Relaxed surfaces of RaHgTe2 (I4/mcm)

Miller indices refer to the conventional cell with roughly a = 8.3 Å, c = 9.0 Å. A slab's termination, or an adsorbate's site, needn't be the most stable one. Unless it was free, the lattice is the bulk crystal's, which may come from another functional.

A (112) slab (6 Hg, 6 Ra and 12 Te atoms), relaxed in r2SCAN+rVV10:
24
Lattice="7.4704 0 0 0 11.9744 0 0 0 26.2293" pbc="T T F"
Te 4.862 8.981 7.842
Hg 6.922 8.981 9.483
Te 7.234 0.376 9.568
Hg 7.101 2.994 9.647
Te 7.234 5.611 9.568
Ra 3.572 6.249 9.64
Ra 3.572 11.712 9.64
Te 1.583 8.981 11.098
Te 2.596 2.994 11.324
Ra 0.791 0.087 13.115
Hg 4.526 2.994 13.115
Ra 0.791 5.9 13.115
Te 4.526 6.362 13.115
Hg 4.526 8.981 13.115
Te 4.526 11.6 13.115
Te 6.456 2.994 14.905
Te 7.469 8.981 15.131
Hg 1.951 2.994 16.582
Ra 5.479 6.249 16.589
Ra 5.479 11.712 16.589
Te 1.818 0.376 16.661
Te 1.818 5.611 16.661
Hg 2.129 8.981 16.747
Te 4.19 8.981 18.388

A (213) slab (20 Hg, 20 Ra and 40 Te atoms), relaxed in r2SCAN+rVV10 with the first 30 atoms held:
80
Lattice="14.9407 0 0 -2.6718 18.315 0 0 0 27.6251" pbc="T T F"
Te 1.837 10.165 11.845
Te 9.307 10.165 11.845
Te 7.198 1.405 11.986
Te 14.668 1.405 11.986
Ra 3.463 1.05 12.057
Ra 10.933 1.05 12.057
Hg 4.526 16.429 12.642
Hg 11.996 16.429 12.642
Ra 0.791 13.493 13.227
Ra 8.261 13.493 13.227
Te 4.526 13.139 13.298
Te 11.996 13.139 13.298
Te 2.417 4.378 13.439
Te 9.887 4.378 13.439
Hg 4.526 10.558 13.813
Hg 11.996 10.558 13.813
Te -0.835 16.737 14.186
Te 6.635 16.737 14.186
Te 4.526 7.976 14.327
Te 11.996 7.976 14.327
Ra 0.791 7.622 14.398
Ra 8.261 7.622 14.398
Hg 4.526 4.686 14.983
Hg 11.996 4.686 14.983
Te 4.526 1.395 15.639
Te 11.996 1.395 15.639
Ra 0.791 1.75 15.568
Ra 8.261 1.75 15.568
Te -0.255 10.95 15.78
Te 7.215 10.95 15.78
Te 2.353 0.065 8.599
Te 9.77 0.051 8.593
Te 5.089 9.595 8.658
Ra 6.15 0.474 8.811
Ra 13.602 0.46 8.812
Te 12.492 9.42 8.819
Hg -0.406 15.814 9.211
Hg 7.037 15.805 9.189
Te 11.585 3.438 9.33
Te 4.233 3.612 9.428
Te 7.262 13.226 9.633
Te -0.2 13.225 9.661
Ra 11.133 12.522 9.86
Ra 3.661 12.579 9.854
Hg 1.79 4.286 10.266
Hg -0.352 9.821 10.344
Hg 7.138 9.914 10.293
Ra 11.149 6.777 10.823
Hg 13.763 3.788 10.909
Te 0.054 6.338 10.852
Ra 3.985 7.128 10.874
Te 10.03 15.998 10.918
Te 2.553 16.061 10.914
Te 7.49 6.569 10.969
Hg 7.055 3.999 11.382
Hg 9.467 17.116 16.243
Te 6.492 5.117 16.708
Te 13.969 5.054 16.711
Te 9.032 14.546 16.656
Hg 2.76 17.327 16.716
Ra 12.537 13.987 16.751
Ra 5.373 14.339 16.802
Te 1.527 14.777 16.773
Hg 9.384 11.201 17.332
Hg 1.934 11.294 17.282
Hg -0.209 16.829 17.359
Ra 12.861 8.537 17.771
Ra 5.389 8.593 17.766
Te 1.781 7.89 17.964
Te 9.26 7.89 17.992
Te 12.289 17.503 18.197
Te 4.938 17.677 18.295
Hg 1.988 5.301 18.414
Hg 9.485 5.31 18.436
Ra 5.592 2.34 18.813
Ra 13.044 2.326 18.814
Te 4.03 11.695 18.806
Te 1.901 2.735 19.026
Te 9.424 2.749 19.032
Te 11.433 11.52 18.967

A (001) slab (6 Hg, 6 Ra and 12 Te atoms), relaxed in r2SCAN+rVV10:
24
Lattice="8.4672 0 0 0 8.4672 0 0 0 29.3228" pbc="T T F"
Te 2.385 1.849 8.254
Te 6.083 6.618 8.254
Hg 4.234 0 8.412
Ra 0 0 10.128
Ra 4.234 4.234 10.128
Hg 4.234 0 11.782
Te 6.099 1.865 12.06
Te 2.368 6.602 12.06
Te 1.858 2.375 12.691
Te 6.609 6.092 12.691
Hg 0 4.234 12.95
Ra 0 0 14.661
Ra 4.234 4.234 14.661
Hg 0 4.234 16.373
Te 6.609 2.375 16.632
Te 1.858 6.092 16.632
Te 2.368 1.865 17.263
Te 6.099 6.602 17.263
Hg 4.234 0 17.541
Ra 0 0 19.195
Ra 4.234 4.234 19.195
Hg 4.234 0 20.911
Te 6.083 1.849 21.068
Te 2.385 6.618 21.068

A (100) slab (6 Hg, 6 Ra and 12 Te atoms), relaxed in r2SCAN+rVV10:
24
Lattice="8.4672 0 0 0 8.9352 0 0 0 28.1093" pbc="T T F"
Te 1.848 0 7.916
Te 6.619 4.468 7.916
Hg 3.881 0 9.571
Hg 4.586 4.468 9.571
Ra 0 2.234 10.027
Ra 0 6.701 10.027
Te 5.885 0 11.343
Te 2.582 4.468 11.343
Te 1.942 0 12.323
Te 6.525 4.468 12.323
Hg 0 0 14.055
Ra 4.234 2.234 14.055
Hg 0 4.468 14.055
Ra 4.234 6.701 14.055
Te 6.525 0 15.787
Te 1.942 4.468 15.787
Te 2.582 0 16.766
Te 5.885 4.468 16.766
Ra 0 2.234 18.082
Ra 0 6.701 18.082
Hg 4.586 0 18.538
Hg 3.881 4.468 18.538
Te 6.619 0 20.193
Te 1.848 4.468 20.193
